Relaxed structures: BaAuIn3

In BaAuIn3, a fraction x of the Ba atoms was replaced by Sr. Every composition used one cell of 15 atoms with 3 of these sites, and the atoms and the lattice relaxed.

BaAuIn3 (Fmm2), relaxed in r2SCAN:
{"group": "Fmm2", "cell": {"a": 6.782, "b": 6.802, "c": 12.078}, "sites": [["Au", "4a", 0, 0, 0.3781], ["Ba", "4a", 0, 0, 0.9972], ["In", "4a", 0, 0, 0.6054], ["In", "8b", 0.25, 0.25, 0.2557]]}

BaAuIn3 (Fmm2), relaxed in PBEsol:
{"group": "Fmm2", "cell": {"a": 6.71, "b": 6.73, "c": 11.955}, "sites": [["Au", "4a", 0, 0, 0.3783], ["Ba", "4a", 0, 0, 0.9978], ["In", "4a", 0, 0, 0.6048], ["In", "8b", 0.25, 0.25, 0.2557]]}

Ba2SrAu3In9 (Fmm2), relaxed in PBEsol:
{"group": "Fmm2", "cell": {"a": 6.661, "b": 19.919, "c": 12.036}, "sites": [["Au", "4a", 0, 0, 0.3817], ["Au", "8c", 0, 0.1657, 0.88], ["Ba", "8c", 0, 0.1663, 0.4974], ["In", "4a", 0, 0, 0.6043], ["In", "8b", 0.25, 0.25, 0.2553], ["In", "8c", 0, 0.1651, 0.1044], ["In", "16e", 0.2499, 0.0822, 0.7558], ["Sr", "4a", 0, 0, 0.9929]]}

BaSr2Au3In9 (Fmm2), relaxed in PBEsol:
{"group": "Fmm2", "cell": {"a": 6.533, "b": 19.565, "c": 12.278}, "sites": [["Au", "4a", 0, 0, 0.717], ["Au", "8c", 0, 0.1677, 0.219], ["Ba", "4a", 0, 0, 0.3291], ["In", "4a", 0, 0, 0.9371], ["In", "8b", 0.25, 0.25, 0.0895], ["In", "8c", 0, 0.1684, 0.4369], ["In", "16e", 0.25, 0.0844, 0.0886], ["Sr", "8c", 0, 0.1669, 0.8239]]}

SrAuIn3 (Fmm2), relaxed in r2SCAN:
{"group": "Fmm2", "cell": {"a": 6.49, "b": 6.515, "c": 12.48}, "sites": [["Au", "4a", 0, 0, 0.3876], ["In", "4a", 0, 0, 0.6035], ["In", "8b", 0.25, 0.25, 0.2557], ["Sr", "4a", 0, 0, 0.9897]]}

SrAuIn3 (Fmm2), relaxed in PBEsol:
{"group": "Fmm2", "cell": {"a": 6.425, "b": 6.45, "c": 12.417}, "sites": [["Au", "4a", 0, 0, 0.6121], ["In", "4a", 0, 0, 0.3969], ["In", "8b", 0.25, 0.25, 0.2442], ["Sr", "4a", 0, 0, 0.0105]]}
